Relaxed surfaces of GeIrZr2Te2 (P-4m2)

Miller indices refer to the conventional cell with roughly a = 3.8 Å, c = 8.5 Å. A slab's termination, or an adsorbate's site, needn't be the most stable one. Unless it was free, the lattice is the bulk crystal's, which may come from another functional.

A (001) slab (1 Ge, 1 Ir, 2 Te and 2 Zr atoms), relaxed in r2SCAN:
6
Lattice="3.7992 0 0 0 3.7992 0 0 0 21.6995" pbc="T T F"
Te 0 1.9 7.487
Zr 1.9 0 8.841
Ge 0 0 10.85
Ir 1.9 1.9 10.85
Zr 0 1.9 12.859
Te 1.9 0 14.213

A (001) slab with H added as an adsorbate (2 Ge, 1 H, 2 Ir, 4 Te and 4 Zr atoms), relaxed in r2SCAN with the first 8 atoms held:
13
Lattice="3.7992 3.7992 0 -3.7992 3.7992 0 0 0 21.6995" pbc="T T F"
Te 0 1.9 6.237
Te 0 5.699 6.237
Zr -1.9 3.799 7.591
Zr 1.9 3.799 7.591
Ge 0 0 9.6
Ir -1.9 1.9 9.6
Ir 1.9 1.9 9.6
Ge 0 3.799 9.6
H -1.9 1.974 11.284
Zr 0.046 1.904 11.724
Zr -0.046 5.703 11.724
Te 1.9 3.776 13.144
Te -1.9 3.842 13.158

A (001) slab with H added as an adsorbate (2 Ge, 1 H, 2 Ir, 4 Te and 4 Zr atoms), relaxed in r2SCAN with the first 8 atoms held:
13
Lattice="3.7992 3.7992 0 -3.7992 3.7992 0 0 0 21.6995" pbc="T T F"
Te 0 1.9 6.237
Te 0 5.699 6.237
Zr -1.9 3.799 7.591
Zr 1.9 3.799 7.591
Ge 0 0 9.6
Ir -1.9 1.9 9.6
Ir 1.9 1.9 9.6
Ge 0 3.799 9.6
H 0 0 11.27
Zr 0 1.952 11.667
Zr 0 5.646 11.667
Te -1.889 3.799 13.075
Te 1.889 3.799 13.075
